Relaxed surfaces of Re2O5F (P4/mmm)

Miller indices refer to the conventional cell with roughly a = 3.7 Å, c = 7.8 Å. A slab's termination, or an adsorbate's site, needn't be the most stable one. Unless it was free, the lattice is the bulk crystal's, which may come from another functional.

A (001) slab with H added as an adsorbate (2 F, 1 H, 10 O and 4 Re atoms), relaxed in RPBE with the first 9 atoms held:
17
Lattice="5.3564 0 0 0 5.3564 0 0 0 22.3891" pbc="T T F"
F 0 0 6.021
Re 0 0 7.917
O 1.358 1.358 7.959
O 3.998 1.358 7.959
O 1.358 3.998 7.959
O 3.998 3.998 7.959
Re 2.678 2.678 8.248
O 0 0 9.844
O 2.678 2.678 10.045
Re 0 0 11.829
O 1.336 1.336 11.939
O 4.021 1.336 11.939
O 1.336 4.021 11.939
O 4.021 4.021 11.939
Re 2.678 2.678 11.988
H 0 0 13.515
F 2.678 2.678 13.87

A (001) slab with H added as an adsorbate (2 F, 1 H, 10 O and 4 Re atoms), relaxed in RPBE with the first 9 atoms held:
17
Lattice="5.3564 0 0 0 5.3564 0 0 0 22.3891" pbc="T T F"
F 0 0 6.021
Re 0 0 7.917
O 1.358 1.358 7.959
O 3.998 1.358 7.959
O 1.358 3.998 7.959
O 3.998 3.998 7.959
Re 2.678 2.678 8.248
O 0 0 9.844
O 2.678 2.678 10.045
Re 5.333 5.283 11.627
O 3.861 1.123 11.928
O 4.247 3.827 11.877
Re 2.763 2.705 11.966
O 1.505 4.223 11.956
O 1.018 1.595 12.172
H 0.34 2.253 12.418
F 2.807 2.733 13.875

A (001) slab with N added as an adsorbate (2 F, 1 N, 10 O and 4 Re atoms), relaxed in RPBE with the first 9 atoms held:
17
Lattice="5.3564 0 0 0 5.3564 0 0 0 22.3891" pbc="T T F"
F 0 0 6.021
Re 0 0 7.917
O 1.358 1.358 7.959
O 3.998 1.358 7.959
O 1.358 3.998 7.959
O 3.998 3.998 7.959
Re 2.678 2.678 8.248
O 0 0 9.844
O 2.678 2.678 10.045
O 1.36 1.36 12.016
O 3.996 1.36 12.015
Re 2.677 2.678 12.017
O 1.36 3.996 12.016
O 3.996 3.996 12.015
Re 5.356 0 12.282
F 2.679 2.678 13.893
N 5.355 0 13.957

A (001) slab (2 F, 10 O and 4 Re atoms), relaxed in RPBE with the first 9 atoms held:
16
Lattice="5.3564 0 0 0 5.3564 0 0 0 22.3891" pbc="T T F"
F 0 0 6.021
Re 0 0 7.917
O 1.358 1.358 7.959
O 3.998 1.358 7.959
O 1.358 3.998 7.959
O 3.998 3.998 7.959
Re 2.678 2.678 8.248
O 0 0 9.844
O 2.678 2.678 10.045
Re 0 0 11.641
O 1.32 1.32 11.931
O 4.037 1.32 11.931
O 1.32 4.037 11.931
O 4.037 4.037 11.931
Re 2.678 2.678 11.972
F 2.678 2.678 13.869
